Relaxed structures from a DFT study of CH adsorbed on W(110)

They can include metastable forms and reference structures, such as a clean host or a free molecule. Learned potentials proposed many of the starting structures, and made any amorphous part.

A slab (CHW64), relaxed in rev-vdW-DF2 with the first 32 atoms held:
66
Lattice="10.9878 0 0 -3.6626 10.3594 0 0 0 22.5" pbc="T T F"
W 0 0 6
W 2.747 0 6
W 5.494 0 6
W 8.241 0 6
W -0.916 2.59 6
W 1.831 2.59 6
W 4.578 2.59 6
W 7.325 2.59 6
W -1.831 5.18 6
W 0.916 5.18 6
W 3.663 5.18 6
W 6.41 5.18 6
W -2.747 7.769 6
W 0 7.769 6
W 2.747 7.769 6
W 5.494 7.769 6
W 0.916 1.295 8.243
W 3.663 1.295 8.243
W 6.41 1.295 8.243
W 9.156 1.295 8.243
W 0 3.885 8.243
W 2.747 3.885 8.243
W 5.494 3.885 8.243
W 8.241 3.885 8.243
W -0.916 6.475 8.243
W 1.831 6.475 8.243
W 4.578 6.475 8.243
W 7.325 6.475 8.243
W -1.831 9.064 8.243
W 0.916 9.064 8.243
W 3.663 9.064 8.243
W 6.41 9.064 8.243
W 0.001 -0.001 10.486
W 2.741 0.01 10.501
W 5.495 -0.001 10.492
W -0.902 2.586 10.5
W 1.85 2.614 10.457
W 4.591 2.589 10.491
W 7.343 2.578 10.496
W -1.83 5.179 10.492
W 0.912 5.19 10.491
W 3.664 5.179 10.491
W 6.415 5.169 10.491
W 5.478 7.745 10.457
W -0.016 7.781 10.496
W 2.737 7.77 10.491
W 8.229 7.772 10.501
W 4.587 10.348 10.5
W 2.751 3.887 12.645
W 4.578 6.471 12.645
W 3.682 1.299 12.654
W 6.444 1.286 12.655
W 9.203 1.263 12.71
W 0.965 1.361 12.681
W 0.001 3.902 12.654
W 5.505 3.878 12.658
W 8.261 3.856 12.655
W -0.932 6.502 12.655
W 1.824 6.48 12.658
W 7.329 6.455 12.654
W 6.364 8.996 12.681
W -1.874 9.095 12.711
W 0.885 9.072 12.655
W 3.647 9.059 12.654
C 0.002 -0.001 13.918
H 0 0 15.02
